Relaxed structures: amorphous Si72Al28 oxynitride with 65% N

A learned potential made each cell by melting and quenching, and DFT then relaxed it at 0 K.

A cell of the glass, with its volume free (Al11N37O19Si29), relaxed in r2SCAN+rVV10:
96
Lattice="10.354 0 0 0 10.354 0 0 0 10.354" pbc="T T T"
O 0.074 1.956 0.013
N 4.028 4.205 0.04
N 6.658 4.309 0.028
N 5.142 1.434 0.088
Si 1.143 7.387 0.132
Si 7.998 5.299 0.475
Al 0.584 4.6 0.697
N 0.923 8.995 0.689
Si 5.316 4.414 1.157
N 0.631 6.338 1.301
O 6.515 8.046 1.325
N 7.078 0.824 1.415
Si 5.551 1.46 1.737
Al 0.333 1.947 1.779
N 1.159 3.489 1.963
N 7.899 5.736 2.119
O 5.497 3.055 2.242
N 5.188 5.756 2.221
Si 0.448 9.422 2.236
O 9.158 9.635 2.152
Si 6.556 6.787 2.368
Si 8.274 0.562 2.527
N 1.194 0.527 2.663
O 9.152 1.877 2.715
O 2.883 6.856 2.686
O 4.97 0.564 2.949
Si 1.246 6.66 2.857
Si 3.839 5.761 3.407
N 0.683 8.195 3.41
Si 1.749 3.83 3.482
N 3.445 4.114 3.501
Al 7.973 5.087 3.876
N 1.073 5.384 3.936
O 6.728 7.187 3.929
O 7.472 0.235 4.023
Al 4.983 3.353 4.218
Si 1.393 0.813 4.311
Si 5.766 0.324 4.385
O 6.451 4.44 4.541
N 1.446 2.472 4.624
Si 0.893 8.792 4.999
O 10.24 10.281 5.013
N 4.084 6.249 5.101
N 5.573 1.806 5.153
Al 5.548 7.498 5.188
N 5.157 9.306 5.161
N 2.283 9.843 5.158
N 9.034 4.92 5.318
Al 8.608 0.648 5.456
Al 0.33 5.742 5.546
O 8.636 2.333 5.707
N 4.414 3.796 6.11
N 0.631 7.548 6.053
Si 3.755 9.682 6.068
Al 6.033 4.844 6.248
Si 3.335 5.131 6.34
Al 1.087 2.813 6.359
Si 8.741 3.721 6.51
N 1.635 4.625 6.608
Si 4.876 2.191 6.676
O 7.756 0.079 6.826
N 6.21 6.665 6.801
N 3.966 0.761 7.036
O 1.376 1.324 7.145
O 3.787 8.377 7.228
N 7.423 4.348 7.502
Si 10.211 7.468 7.561
N 8.637 8.068 7.608
N 10.015 3.18 7.74
N 9.795 5.831 7.708
Al 7.947 6.348 7.797
Si 4.893 7.09 7.786
N 3.767 5.798 7.928
Si 2.619 0.978 8.07
Si 0.581 4.676 8.097
Si 8.335 9.626 8.094
N 5.418 2.752 8.257
N 9.786 0.107 8.687
Si 6.879 3.394 8.862
N 0.744 7.925 8.904
Si 9.572 1.832 9.011
O 2.868 2.322 8.955
Al 3.416 8.541 9.143
N 2.371 10.02 9.059
N 7.844 1.999 9.215
N 5.154 7.837 9.271
Si 0.747 9.592 9.425
N 1.523 4.82 9.452
Si 3.095 5.399 9.489
N 7.218 9.614 9.459
Si 4.309 2.672 9.56
O 7.622 6.687 9.745
Si 6.867 0.827 10.079
O 2.825 7.026 10.113
Si 6.63 8.092 10.05
O 9.311 4.567 10.335

A cell of the glass, with its volume free (Al12N38O21Si30), relaxed in r2SCAN+rVV10:
101
Lattice="10.5619 0 0 0 10.5619 0 0 0 10.5619" pbc="T T T"
O 9.029 4.651 0.024
O 6.156 8.338 0.18
N 9.567 9.98 0.437
Si 4.622 7.941 0.455
O 3.719 1.22 0.567
N 1.249 5.35 0.571
O 1.772 10.325 0.595
O 4.502 6.382 0.714
Si 0.558 9.314 0.826
Si 3.271 2.765 0.952
Al 5.453 4.912 0.973
Si 8.104 10.313 1.236
N 9.171 6.73 1.267
Si 8.638 5.115 1.546
O 1.766 2.964 1.622
O 4.013 8.909 1.668
N 4.371 3.658 1.786
Si 0.978 4.415 1.979
O 7.558 1.045 2.086
N 7.019 4.907 2.058
N 0.433 8.627 2.333
N 9.86 4.226 2.417
Si 9.375 7.899 2.402
N 8.164 9.153 2.547
O 3.62 6.961 3.235
Si 4.259 8.449 3.222
O 5.855 8.266 3.331
N 5.036 1.46 3.498
Si 6.75 1.513 3.486
Al 9.368 2.932 3.546
Al 4.284 3.118 3.509
N 1.57 5.021 3.594
Si 6.893 4.511 3.752
Si 7.086 9.121 3.914
N 7.621 2.91 3.951
N 9.752 7.393 4.035
Si 0.592 8.56 4.015
Si 2.706 6.189 4.286
N 0.293 2.374 4.359
N 5.368 4.276 4.426
O 7.674 5.752 4.537
N 3.802 9.487 4.511
N 6.696 0.121 4.641
N 2.894 2.888 4.738
Si 1.381 3.649 4.721
Si 4.84 0.318 4.752
N 1.679 7.499 4.942
N 1.118 9.919 4.86
Si 8.411 7.071 5.158
Si 0.424 0.907 5.306
Al 0.245 6.263 5.355
N 7.621 8.524 5.402
N 3.414 5.693 5.697
Si 2.492 8.926 5.732
N 9.444 0.674 5.922
Si 4.689 4.626 5.901
Al 7.927 10.271 6.139
Si 3.108 2.168 6.242
N 0.846 4.654 6.192
N 4.339 0.948 6.279
N 9.418 6.71 6.41
N 1.575 1.36 6.597
O 3.687 8.261 6.785
O 5.788 5.168 6.937
N 3.772 3.539 7.167
Al 2.522 5.045 7.159
O 1.621 9.115 7.362
Al 9.445 1.463 7.603
O 7.777 0.696 7.807
O 9.446 3.27 7.773
Si 0.01 4.446 7.782
Si 1.501 0.206 7.866
Si 4.652 0.549 7.921
Si 8.998 6.811 8.028
Si 4.53 8.435 8.134
N 5.617 9.709 8.082
Si 6.153 5.72 8.407
N 7.784 5.764 8.474
O 5.54 7.225 8.483
N 10.532 0.251 8.583
O 1.309 3.881 8.63
N 10.374 5.961 8.614
N 8.598 8.446 8.638
N 3.02 0.469 8.668
N 2.666 6.089 8.688
N 5.451 1.725 8.825
Al 4.651 3.348 8.863
Al 1.978 7.79 8.895
Si 7.012 1.258 9.197
Al 6.892 8.919 9.277
Si 9.842 9.414 9.334
Al 7.876 4.148 9.399
N 5.868 4.527 9.627
O 7.919 2.432 9.727
Si 2.096 4.874 9.75
N 3.59 8.689 9.719
O 3.225 3.601 10.021
N 0.53 8.259 9.976
Si 3.119 10.487 10.298
O 7.219 10.527 10.285
Al 10.314 6.262 10.445

A cell of the glass, with its volume free (Al11N39O20Si31), relaxed in r2SCAN+rVV10:
101
Lattice="10.5903 0 0 0 10.5903 0 0 0 10.5903" pbc="T T T"
N 1.297 3.903 0.181
Si 2.891 4.092 0.216
N 3.992 7.65 0.199
Si 4.335 6.058 0.412
Al 5.358 8.867 0.361
Si 3.942 1.252 0.534
N 5.556 1.836 0.456
N 10.508 6.545 0.642
Si 8.184 3.044 0.754
N 9.716 3.609 0.82
O 5.886 5.813 0.823
Si 9.619 0.342 1.147
O 8.467 1.454 1.1
Si 0.18 4.914 1.052
N 1.561 9.175 1.295
N 8.649 9.44 1.296
N 3.385 5.022 1.547
N 2.849 1.311 1.851
N 7.089 3.653 1.916
Al 9.483 7.364 1.949
O 8.202 6.218 2.027
Si 6.055 2.254 2.076
N 5.965 8.815 2.116
Si 1.786 0.033 2.22
Si 6.807 5.4 2.15
Si 7.234 9.867 2.493
N 10.546 0.367 2.611
O 6.665 0.801 2.568
O 0.786 4.986 2.599
Si 1.566 8.322 2.821
Si 2.355 5.393 2.913
O 2.483 7.004 3.027
N 4.894 2.609 3.234
N 10.5 8.133 3.288
Al 3.053 2.504 3.391
Al 5.34 7.763 3.472
N 6.028 6.052 3.57
N 2.318 9.688 3.574
O 1.317 2.269 3.717
Si 9.818 9.596 3.788
Si 10.495 1.487 4.009
N 8.127 9.723 3.951
N 9.499 2.774 4.312
N 2.534 4.455 4.321
O 4.77 0.216 4.581
Si 5.251 1.781 4.698
Si 3.487 9.815 4.81
Al 0.591 3.743 4.909
N 4.309 8.313 4.9
N 10.352 0.063 5.05
N 6.87 1.777 5.24
Si 6.306 5.537 5.199
Si 8.155 2.961 5.392
Al 7.724 0.102 5.526
N 3.72 2.372 5.45
N 7.751 4.678 5.496
Si 3.588 4.093 5.597
O 5.101 4.524 5.57
O 10.443 5.048 5.798
N 2.512 10.503 6.08
N 1.109 2.457 6.234
O 5.98 6.774 6.251
Si 0.837 10.139 6.292
Si 9.021 5.493 6.419
Si 2.577 1.584 6.493
O 8.78 7.062 6.486
Si 4.769 7.853 6.477
N 0.571 8.516 6.61
N 8.846 2.512 6.927
N 7.885 9.747 7.062
O 3.103 4.459 7.201
Al 9.279 8.516 7.23
Si 10.487 2.056 7.341
N 3.376 7.241 7.329
O 5.231 9.179 7.309
N 0.265 0.408 7.693
Si 1.771 7.933 7.665
O 3.04 1.782 8.005
O 8.733 5.009 7.997
Si 6.533 9.78 8.119
Si 2.849 5.842 8.199
O 5.48 3.159 8.449
Si 8.755 3.439 8.398
Al 3.804 3.242 8.508
N 1.298 6.442 8.467
O 6.253 0.741 8.582
N 10.366 2.95 8.774
N 1.667 8.995 9.106
N 9.718 8.761 9.168
Si 0.328 10.145 9.15
Si 6.248 2.131 9.413
N 3.661 5.087 9.582
N 6.607 8.933 9.62
N 7.72 2.954 9.69
Al 0.363 7.382 9.715
O 3.363 2.601 10.244
Al 8.242 8.894 10.19
Si 0.177 2.661 10.344
N 0.12 0.773 10.454
Al 2.763 8.94 10.547
O 4.004 10.278 10.585
